Relaxed surfaces of GeSi2P3 (P4/m)

Miller indices refer to the conventional cell with roughly a = 13.3 Å, c = 3.5 Å. A slab's termination, or an adsorbate's site, needn't be the most stable one. Unless it was free, the lattice is the bulk crystal's, which may come from another functional.

A (231) slab (20 Ge, 60 P and 40 Si atoms), relaxed in r2SCAN with the first 70 atoms held:
120
Lattice="15.0502 0 0 4.993 16.2543 0 0 0 29.7334" pbc="T T F"
Si 1.259 1.48 11.332
P 3.371 10.033 11.283
Si 16.143 5.026 11.393
Ge 8.065 12.509 11.382
Ge 14.26 6.554 11.543
Si 4.611 1.522 11.57
P 2.934 6.297 11.749
P 15.067 8.712 11.949
P 10.705 9.386 11.863
P 6.942 9.02 12.122
P 10.246 13.018 12.054
P 4.709 3.582 12.507
P 6.397 15.838 12.575
P 11.634 3.891 12.681
P 15.995 3.216 12.766
P 8.716 6.306 12.88
Ge 12.441 6.048 13.086
Si 7.039 11.081 13.059
Ge 3.586 0.093 13.247
Si 10.558 7.576 13.236
P 8.28 2.57 13.346
Si 10.391 11.122 13.297
Si 3.681 10.032 13.535
Si 9.634 4.371 13.646
P 5.035 11.833 13.835
Si 2.924 3.281 13.884
Si 2.757 6.826 13.945
Ge 9.729 14.31 13.934
Si 6.276 3.322 14.122
Ge 15.924 8.355 14.095
P 4.599 8.097 14.301
P 12.37 11.187 14.415
P 16.731 10.512 14.501
P 11.91 14.819 14.606
P 8.606 10.82 14.674
P 3.069 1.384 15.127
P 6.373 5.383 15.059
P 13.298 5.691 15.233
P 2.61 5.016 15.318
P 10.38 8.106 15.432
Ge 14.105 7.848 15.638
Si 8.703 12.881 15.611
Ge 5.25 1.893 15.799
Si 12.222 9.377 15.789
Si 12.056 12.922 15.85
P 9.944 4.37 15.898
Si 5.345 11.832 16.087
Si 11.298 6.171 16.198
Si 4.588 5.081 16.436
P 6.699 13.633 16.387
Si 4.422 8.627 16.497
Ge 11.393 16.11 16.486
Ge 17.588 10.155 16.647
Si 7.94 5.122 16.674
P 6.263 9.897 16.853
P 14.034 12.987 16.967
P 18.395 12.312 17.053
P 8.582 0.365 17.158
P 10.271 12.621 17.226
P 8.037 7.183 17.611
P 4.733 3.185 17.679
P 14.963 7.491 17.785
P 4.274 6.817 17.87
P 12.045 9.906 17.984
Ge 15.77 9.649 18.191
Si 10.368 14.681 18.163
Si 13.886 11.177 18.341
Ge 6.914 3.694 18.351
Si 13.72 14.723 18.402
P 11.608 6.17 18.45
P 5.641 8.547 7.032
Si 4.15 7.272 8.216
Ge 12.578 4.682 8.702
P 17.03 8.111 8.705
Ge 6.086 10.447 8.732
Si 6.8 7.921 8.789
Si 15.645 6.395 8.958
P 1.368 4.32 9.229
P 13.515 6.828 9.255
P 8.989 7.654 9.254
P 8.402 11.173 9.427
Si 14.377 3.338 9.496
P 9.378 2.732 9.586
P 7.62 4.258 9.719
P 3.045 1.142 9.914
P 5.328 6.864 10.122
P 14.366 1.345 10.242
Ge 10.881 4.348 10.486
Si 5.329 9.088 10.602
P 6.503 0.805 10.711
Si 8.987 5.835 10.66
Si 8.722 9.368 10.715
Ge 7.555 15.103 10.743
Si 17.074 8.247 10.999
Si 7.811 2.524 11.152
Si 7.168 13.679 18.581
Si 12.955 7.956 18.735
Ge 7.424 1.1 18.99
Si 6.257 6.835 19.018
P 8.476 15.398 19.022
Si 9.65 7.115 19.131
Si 5.992 10.368 19.073
Ge 4.098 11.855 19.247
P 15.664 14.858 19.492
P 9.651 9.339 19.611
P 11.934 15.061 19.819
P 7.359 11.945 20.015
P 5.601 13.471 20.148
Si 15.653 12.865 20.237
P 6.577 5.03 20.306
P 5.99 8.549 20.479
P 16.514 9.375 20.478
P 13.612 11.883 20.504
Si 14.384 9.808 20.776
Si 8.179 8.282 20.944
Ge 8.893 5.756 21.001
P 12.999 8.092 21.029
Ge 17.451 11.521 21.032
Si 10.829 8.931 21.517
P 9.338 7.656 22.701

A (211) slab (16 Ge, 48 P and 32 Si atoms), relaxed in r2SCAN:
96
Lattice="13.7454 0 0 -1.8223 14.9395 0 0 0 25.9361" pbc="T T F"
P 8.023 2.869 6.927
Ge 3.934 1.894 7.076
P 1.545 1.539 7.337
P -0.618 7.633 7.341
Ge 10.596 10.696 7.33
P 1.913 5.075 7.582
P 0.302 12.822 7.612
Si 11.94 12.652 7.682
P 10.713 14.569 7.922
P 12.035 5.719 8.069
Si 9.153 1.798 8.376
Si 8.893 13.455 8.529
Si 8.231 4.308 8.656
Si 0.404 6.21 8.722
Ge 11.771 9.012 8.742
Si 0.456 14.792 8.66
P 4.486 0.321 8.837
Si 1.977 3.234 8.779
P 8.807 11.303 8.81
P 7.035 14.574 9.048
P 8.536 6.577 9.054
Si 10.747 6.944 9.506
Ge 4.171 2.431 9.834
P 9.86 3.252 9.861
Ge 6.252 3.767 10.026
Si 11.013 14.359 10.201
P 0.452 3.092 10.445
P -0.721 9.932 10.523
P -0.529 14.38 10.714
P 5.562 5.865 10.791
P 1.166 6.792 10.753
Ge 9.842 12.275 10.808
P 11.582 1.053 11.143
Si 7.713 6.338 11.17
Si 7.805 14.83 11.219
Si 8.14 2.986 11.321
Si -0.572 7.96 11.617
Si 1.416 1.462 11.702
P 11.244 6.758 11.722
Si 1.109 4.761 11.802
Ge 11.181 10.499 11.856
P 3.632 1.88 12.076
P 7.789 8.36 12.174
P 8.007 12.801 12.189
P 7.963 0.96 12.295
P 8.743 4.775 12.537
Si 10.019 8.468 12.581
Ge 3.144 4.022 12.911
Ge 5.135 5.372 13.025
Si 12.004 0.925 13.355
P -0.465 4.619 13.399
P 0.315 8.434 13.641
P 12.195 11.532 13.747
P 0.489 1.033 13.763
P 4.646 7.513 13.86
Si 7.17 4.632 14.134
Ge 9.021 13.834 14.08
P 10.78 2.635 14.214
Si 6.862 7.932 14.234
Si 8.85 1.433 14.319
Si 0.138 6.408 14.615
Si 12.396 9.503 14.717
Si 0.566 3.055 14.766
P 10.442 8.34 14.793
P 2.717 3.528 15.146
Ge 10.359 12.058 15.128
P 7.112 2.601 15.183
P 6.985 9.952 15.222
P 7.177 14.401 15.413
P 7.826 6.301 15.492
Si 9.188 9.974 15.736
Ge 2.026 5.626 15.91
P 12.164 6.141 16.075
Ge 4.107 6.962 16.102
Si 11.277 2.45 16.43
P -0.257 2.817 16.882
P -0.579 9.759 16.888
P 3.792 9.073 17.099
P 11.394 13.03 17.126
Ge 10.253 0.382 17.194
Si 7.875 3.183 17.214
Si 6.301 6.159 17.157
Si 0.047 5.085 17.281
Si 6 9.541 17.276
Si 11.308 10.878 17.408
Si -0.875 7.596 17.56
P 9.989 3.674 17.867
P 9.489 9.764 18.014
P 6.154 11.51 18.324
Si 8.261 11.681 18.254
P 6.365 4.319 18.355
P 8.897 1.76 18.595
P 6.734 7.854 18.599
Ge 9.606 13.637 18.606
Ge 4.345 7.499 18.86
P 0.255 6.524 19.009
